Relaxed surfaces of NiAu5Cu2 (P4/mmm)

Miller indices refer to the conventional cell with roughly a = 2.9 Å, c = 14.8 Å. A slab's termination, or an adsorbate's site, needn't be the most stable one. Unless it was free, the lattice is the bulk crystal's, which may come from another functional.

A (001) slab (10 Au, 4 Cu and 2 Ni atoms), relaxed in r2SCAN with the first 6 atoms held:
16
Lattice="2.8616 0 0 0 5.746 0 0 0 26.837" pbc="T T F"
Au 0 0 12.689
Au 0 2.873 12.689
Cu 1.431 1.436 14.437
Cu 1.431 4.309 14.437
Au 0 0 16.208
Au 0 2.873 16.208
Au 1.431 1.436 7.13
Au 1.431 4.309 7.13
Ni 0 0 8.8
Ni 0 2.873 8.8
Au 1.431 1.436 10.524
Au 1.431 4.309 10.524
Cu 1.431 1.436 17.992
Cu 1.431 4.309 17.992
Au 0 0 19.702
Au 0 2.873 19.702

A (104) slab (30 Au, 12 Cu and 6 Ni atoms), relaxed in r2SCAN:
48
Lattice="2.8616 0 0 0 18.7231 0 0 0 25.7771" pbc="T T F"
Au 0 9.954 7.122
Au 0 14.518 7.116
Au 0 0.369 7.183
Au 1.431 2.92 7.195
Au 1.431 7.381 7.198
Cu 1.431 12.256 7.218
Ni 0 5.175 7.312
Cu 1.431 16.841 7.294
Cu 1.431 13.982 9.312
Ni 0 6.898 9.431
Au 0 11.722 9.403
Cu 1.431 18.538 9.358
Au 1.431 4.67 9.487
Au 0 16.257 9.485
Au 1.431 9.113 9.6
Au 0 2.055 9.715
Au 0 13.664 11.557
Au 0 18.254 11.623
Au 1.431 6.565 11.686
Cu 1.431 15.944 11.696
Ni 0 8.806 11.782
Au 1.431 11.05 11.836
Au 0 4.009 11.916
Cu 1.431 1.763 11.961
Cu 1.431 17.634 13.816
Au 1.431 8.347 13.942
Au 0 15.389 13.862
Ni 0 10.592 13.995
Cu 1.431 3.453 14.081
Au 1.431 12.833 14.092
Au 0 1.143 14.154
Au 0 5.734 14.22
Au 0 17.342 16.062
Au 1.431 10.284 16.178
Au 0 3.14 16.292
Ni 0 12.499 16.346
Au 1.431 14.728 16.291
Cu 1.431 0.859 16.418
Au 0 7.676 16.375
Cu 1.431 5.416 16.465
Cu 1.431 2.556 18.483
Ni 0 14.222 18.465
Au 0 0.305 18.594
Cu 1.431 7.142 18.559
Au 1.431 12.016 18.579
Au 1.431 16.477 18.583
Au 0 4.878 18.661
Au 0 9.443 18.656

A (103) slab (50 Au, 20 Cu and 10 Ni atoms), relaxed in r2SCAN with the first 30 atoms held:
80
Lattice="5.746 0 0 0 17.0935 0 0 0 26.2129" pbc="T T F"
Au 0 14.693 11.149
Au 2.873 14.693 11.149
Au 1.436 12.103 11.299
Au 4.309 12.103 11.299
Ni 0 9.908 11.679
Ni 2.873 9.908 11.679
Au 1.436 7.713 12.059
Au 4.309 7.713 12.059
Au 0 5.123 12.209
Au 2.873 5.123 12.209
Cu 1.436 2.892 12.568
Cu 4.309 2.892 12.568
Au 0 0.642 12.917
Au 2.873 0.642 12.917
Cu 1.436 15.486 13.265
Cu 4.309 15.486 13.265
Au 0 13.256 13.624
Au 2.873 13.256 13.624
Au 1.436 10.665 13.774
Au 4.309 10.665 13.774
Ni 0 8.47 14.154
Ni 2.873 8.47 14.154
Au 1.436 6.276 14.534
Au 4.309 6.276 14.534
Au 0 3.685 14.684
Au 2.873 3.685 14.684
Cu 1.436 1.455 15.043
Cu 4.309 1.455 15.043
Au 0 16.299 15.391
Au 2.873 16.299 15.391
Au 1.436 10.543 7.165
Au 4.309 10.543 7.165
Au 0 7.995 7.264
Au 2.873 7.995 7.264
Cu 1.436 5.768 7.685
Cu 4.309 5.768 7.685
Au 0 3.545 7.954
Au 2.873 3.545 7.954
Cu 1.436 1.268 8.394
Cu 4.309 1.268 8.394
Au 0 16.151 8.598
Au 2.873 16.151 8.598
Au 1.436 13.619 8.742
Au 4.309 13.619 8.742
Ni 0 11.447 9.177
Ni 2.873 11.447 9.177
Au 1.436 9.213 9.62
Au 4.309 9.213 9.62
Au 0 6.602 9.768
Au 2.873 6.602 9.768
Cu 1.436 4.351 10.077
Cu 4.309 4.351 10.077
Au 0 2.099 10.472
Au 2.873 2.099 10.472
Cu 1.436 16.921 10.756
Cu 4.309 16.921 10.756
Cu 1.436 14.044 15.755
Cu 4.309 14.044 15.755
Au 0 11.787 16.055
Au 2.873 11.787 16.055
Au 1.436 9.179 16.236
Au 4.309 9.179 16.236
Ni 0 6.967 16.655
Ni 2.873 6.967 16.655
Au 1.436 4.622 17.07
Au 4.309 4.622 17.07
Au 0 2.121 17.224
Au 2.873 2.121 17.224
Cu 1.436 17.057 17.5
Cu 4.309 17.057 17.5
Au 0 14.844 17.903
Au 2.873 14.844 17.903
Cu 1.436 12.667 18.132
Cu 4.309 12.667 18.132
Au 0 10.499 18.595
Au 2.873 10.499 18.595
Ni 0 5.967 18.712
Ni 2.873 5.967 18.712
Au 1.436 8.064 18.867
Au 4.309 8.064 18.867

A (001) slab (10 Au, 4 Cu and 2 Ni atoms), relaxed in RPBE with the first 8 atoms held:
16
Lattice="2.9286 0 0 0 5.8779 0 0 0 26.9887" pbc="T T F"
Au 1.464 1.469 5.873
Au 1.464 4.408 5.873
Ni 0 0 7.559
Ni 0 2.939 7.559
Au 1.464 1.469 9.286
Au 1.464 4.408 9.286
Au 0 0 11.457
Au 0 2.939 11.457
Cu 1.464 1.469 13.238
Cu 1.464 4.408 13.238
Au 0 0 15.043
Au 0 2.939 15.043
Cu 1.464 1.469 16.861
Cu 1.464 4.408 16.861
Au 0 0 18.613
Au 0 2.939 18.613

A (001) slab with H added as an adsorbate (30 Au, 12 Cu, 1 H and 6 Ni atoms), relaxed in RPBE with the first 24 atoms held:
49
Lattice="2.9286 5.8779 0 -5.8573 5.8779 0 0 0 26.9887" pbc="T T F"
Au 0 0 5.876
Au -2.929 2.939 5.876
Au 0 2.939 5.876
Au -2.929 5.878 5.876
Au 0 5.878 5.876
Au -2.929 8.817 5.876
Cu -1.464 1.469 7.627
Cu -4.393 4.408 7.627
Cu -1.464 4.408 7.627
Cu 1.464 4.408 7.627
Cu -4.393 7.347 7.627
Cu -1.464 7.347 7.627
Au 0 0 9.446
Au -2.929 2.939 9.446
Au 0 2.939 9.446
Au -2.929 5.878 9.446
Au 0 5.878 9.446
Au -2.929 8.817 9.446
Cu -1.464 1.469 11.25
Cu -4.393 4.408 11.25
Cu -1.464 4.408 11.25
Cu 1.464 4.408 11.25
Cu -4.393 7.347 11.25
Cu -1.464 7.347 11.25
Au -0.002 0.008 13.029
Au -0.002 2.933 13.027
Au -2.929 5.885 13.03
Au 0.002 5.884 13.027
Au -2.929 8.81 13.03
Au 0.002 8.809 13.029
Au -1.464 1.469 15.234
Au -4.393 4.408 15.161
Au -1.458 4.409 15.17
Au 1.458 4.407 15.17
Au -4.391 7.347 15.231
Au -1.466 7.348 15.231
Ni -2.92 3.01 16.926
Ni 0.004 2.987 16.931
Ni -2.917 5.806 16.923
Ni -0.004 5.83 16.931
Ni -2.94 8.888 16.923
Ni -2.938 11.684 16.926
Au -4.384 7.325 18.549
Au -1.473 7.37 18.549
Au -1.464 1.469 18.554
Au -4.393 4.408 18.654
Au -1.494 4.416 18.723
Au 1.494 4.401 18.723
H 0 4.408 19.674

A (001) slab with H added as an adsorbate (30 Au, 12 Cu, 1 H and 6 Ni atoms), relaxed in RPBE with the first 24 atoms held:
49
Lattice="2.9286 5.8779 0 -5.8573 5.8779 0 0 0 26.9887" pbc="T T F"
Au -1.464 1.469 5.873
Au -4.393 4.408 5.873
Au -1.464 4.408 5.873
Au 1.464 4.408 5.873
Au -4.393 7.347 5.873
Au -1.464 7.347 5.873
Ni 0 0 7.559
Ni -2.929 2.939 7.559
Ni 0 2.939 7.559
Ni -2.929 5.878 7.559
Ni 0 5.878 7.559
Ni -2.929 8.817 7.559
Au -1.464 1.469 9.286
Au -4.393 4.408 9.286
Au -1.464 4.408 9.286
Au 1.464 4.408 9.286
Au -4.393 7.347 9.286
Au -1.464 7.347 9.286
Au 0 0 11.457
Au -2.929 2.939 11.457
Au 0 2.939 11.457
Au -2.929 5.878 11.457
Au 0 5.878 11.457
Au -2.929 8.817 11.457
Cu -1.466 1.471 13.234
Cu -4.388 4.409 13.237
Cu -1.463 4.407 13.234
Cu 1.458 4.409 13.235
Cu -4.398 7.347 13.237
Cu -1.458 7.347 13.235
Au -2.922 2.939 15.045
Au -0.006 2.939 15.045
Au -2.929 5.885 15.039
Au 0 5.878 15.042
Au -2.929 8.817 15.023
Au -2.928 11.748 15.039
Cu -1.457 1.48 16.866
Cu -4.37 4.39 16.851
Cu -1.472 4.398 16.866
Cu 1.446 4.389 16.855
Cu -4.416 7.366 16.851
Cu -1.446 7.366 16.855
Au -2.935 5.902 18.585
Au 0 5.878 18.591
Au -2.929 8.817 18.579
Au -2.922 11.732 18.585
Au 0.057 2.931 18.703
Au -0.057 8.824 18.703
H -1.464 2.939 19.617

A (001) slab with H added as an adsorbate (30 Au, 12 Cu, 1 H and 6 Ni atoms), relaxed in RPBE with the first 24 atoms held:
49
Lattice="2.9286 5.8779 0 -5.8573 5.8779 0 0 0 26.9887" pbc="T T F"
Au 0 0 5.876
Au -2.929 2.939 5.876
Au 0 2.939 5.876
Au -2.929 5.878 5.876
Au 0 5.878 5.876
Au -2.929 8.817 5.876
Cu -1.464 1.469 7.627
Cu -4.393 4.408 7.627
Cu -1.464 4.408 7.627
Cu 1.464 4.408 7.627
Cu -4.393 7.347 7.627
Cu -1.464 7.347 7.627
Au 0 0 9.446
Au -2.929 2.939 9.446
Au 0 2.939 9.446
Au -2.929 5.878 9.446
Au 0 5.878 9.446
Au -2.929 8.817 9.446
Cu -1.464 1.469 11.25
Cu -4.393 4.408 11.25
Cu -1.464 4.408 11.25
Cu 1.464 4.408 11.25
Cu -4.393 7.347 11.25
Cu -1.464 7.347 11.25
Au 0 0.007 13.029
Au -2.928 2.938 13.022
Au 0.006 2.934 13.031
Au -2.93 5.887 13.02
Au 0.006 5.88 13.022
Au -2.932 8.82 13.03
Au -1.461 4.406 15.143
Au -4.394 4.443 15.186
Au 1.478 4.422 15.206
Au 1.47 7.339 15.226
Au -4.391 7.357 15.235
Au -1.457 7.364 15.176
Ni -2.932 2.978 16.896
Ni -0.023 2.979 16.913
Ni -2.873 5.861 16.906
Ni -0.045 5.853 16.909
Ni -2.886 8.848 16.91
Ni -2.922 11.745 17.009
Au -4.334 4.38 18.633
Au 1.425 4.372 18.618
Au -4.304 7.388 18.586
Au -1.456 7.359 18.617
Au 1.386 7.394 18.592
H -0.003 0.37 18.689
Au -1.463 4.422 18.661

A (001) slab with H added as an adsorbate (30 Au, 12 Cu, 1 H and 6 Ni atoms), relaxed in RPBE with the first 24 atoms held:
49
Lattice="2.9286 5.8779 0 -5.8573 5.8779 0 0 0 26.9887" pbc="T T F"
Au 0 0 5.876
Au -2.929 2.939 5.876
Au 0 2.939 5.876
Au -2.929 5.878 5.876
Au 0 5.878 5.876
Au -2.929 8.817 5.876
Cu -1.464 1.469 7.627
Cu -4.393 4.408 7.627
Cu -1.464 4.408 7.627
Cu 1.464 4.408 7.627
Cu -4.393 7.347 7.627
Cu -1.464 7.347 7.627
Au 0 0 9.446
Au -2.929 2.939 9.446
Au 0 2.939 9.446
Au -2.929 5.878 9.446
Au 0 5.878 9.446
Au -2.929 8.817 9.446
Cu -1.464 1.469 11.25
Cu -4.393 4.408 11.25
Cu -1.464 4.408 11.25
Cu 1.464 4.408 11.25
Cu -4.393 7.347 11.25
Cu -1.464 7.347 11.25
Au -2.925 2.936 13.024
Au 0 2.939 13.03
Au -2.929 5.878 13.025
Au 0.004 5.875 13.031
Au 2.925 5.881 13.031
Au -2.932 8.819 13.024
Au -1.458 1.473 15.216
Au -4.391 4.416 15.168
Au -1.461 4.392 15.21
Au 1.458 4.405 15.216
Au -1.467 7.34 15.168
Au -4.397 7.364 15.21
Ni -5.834 5.867 16.915
Ni -2.929 5.878 16.906
Ni -0.023 5.888 16.915
Ni -2.886 8.822 16.913
Ni -0.043 8.811 16.913
Ni 0 2.939 17.003
Au -4.389 4.406 18.639
Au -1.519 4.445 18.612
Au 1.516 4.446 18.61
Au -4.338 7.311 18.612
Au -1.468 7.349 18.639
Au 1.413 7.309 18.61
H 0 2.939 18.674

A (001) slab with S added as an adsorbate (30 Au, 12 Cu, 6 Ni and 1 S atoms), relaxed in RPBE with the first 24 atoms held:
49
Lattice="2.9286 5.8779 0 -5.8573 5.8779 0 0 0 26.9887" pbc="T T F"
Au 0 0 5.876
Au -2.929 2.939 5.876
Au 0 2.939 5.876
Au -2.929 5.878 5.876
Au 0 5.878 5.876
Au -2.929 8.817 5.876
Cu -1.464 1.469 7.627
Cu -4.393 4.408 7.627
Cu -1.464 4.408 7.627
Cu 1.464 4.408 7.627
Cu -4.393 7.347 7.627
Cu -1.464 7.347 7.627
Au 0 0 9.446
Au -2.929 2.939 9.446
Au 0 2.939 9.446
Au -2.929 5.878 9.446
Au 0 5.878 9.446
Au -2.929 8.817 9.446
Cu -1.464 1.469 11.25
Cu -4.393 4.408 11.25
Cu -1.464 4.408 11.25
Cu 1.464 4.408 11.25
Cu -4.393 7.347 11.25
Cu -1.464 7.347 11.25
Au 0 0 13.028
Au -2.929 2.939 13.032
Au -0.002 2.939 13.03
Au -2.928 5.877 13.033
Au -0.001 5.878 13.033
Au -2.927 8.817 13.03
Au -1.459 1.491 15.212
Au -1.463 4.409 15.211
Au 1.473 4.412 15.184
Au -4.402 7.344 15.184
Au -1.466 7.347 15.211
Au -1.47 10.264 15.212
Ni 0 0 16.891
Ni 0.048 2.974 16.947
Ni -2.962 5.87 16.911
Ni 0.033 5.885 16.911
Ni -2.976 8.782 16.947
Ni -2.929 2.939 16.962
Au -1.459 4.444 18.595
Au -1.47 7.311 18.595
Au -1.498 1.543 18.654
Au 1.426 4.392 18.663
Au -4.355 7.364 18.663
Au -1.431 10.213 18.654
S 0 0 20.029

A (001) slab with S added as an adsorbate (30 Au, 12 Cu, 6 Ni and 1 S atoms), relaxed in RPBE with the first 24 atoms held:
49
Lattice="2.9286 5.8779 0 -5.8573 5.8779 0 0 0 26.9887" pbc="T T F"
Au -1.464 1.469 5.873
Au -4.393 4.408 5.873
Au -1.464 4.408 5.873
Au 1.464 4.408 5.873
Au -4.393 7.347 5.873
Au -1.464 7.347 5.873
Ni 0 0 7.559
Ni -2.929 2.939 7.559
Ni 0 2.939 7.559
Ni -2.929 5.878 7.559
Ni 0 5.878 7.559
Ni -2.929 8.817 7.559
Au -1.464 1.469 9.286
Au -4.393 4.408 9.286
Au -1.464 4.408 9.286
Au 1.464 4.408 9.286
Au -4.393 7.347 9.286
Au -1.464 7.347 9.286
Au 0 0 11.457
Au -2.929 2.939 11.457
Au 0 2.939 11.457
Au -2.929 5.878 11.457
Au 0 5.878 11.457
Au -2.929 8.817 11.457
Cu -1.464 1.469 13.25
Cu -4.393 4.408 13.246
Cu -1.468 4.406 13.238
Cu 1.468 4.411 13.238
Cu -4.404 7.335 13.242
Cu -1.454 7.36 13.242
Au -0.002 2.936 15.039
Au -2.924 5.886 15.044
Au 0.002 5.881 15.039
Au -2.933 8.808 15.044
Au -2.923 2.963 15.078
Au -2.935 11.732 15.078
Cu -1.464 1.469 16.84
Cu -4.393 4.408 16.898
Cu -1.414 4.419 16.898
Cu 1.414 4.398 16.898
Cu -4.436 7.347 16.862
Cu -1.421 7.347 16.862
Au -2.923 5.905 18.587
Au -2.934 8.79 18.587
Au -2.975 3.003 18.694
Au 0.049 2.965 18.7
Au -0.049 5.852 18.7
Au -2.883 11.691 18.694
S -1.464 1.469 20.089
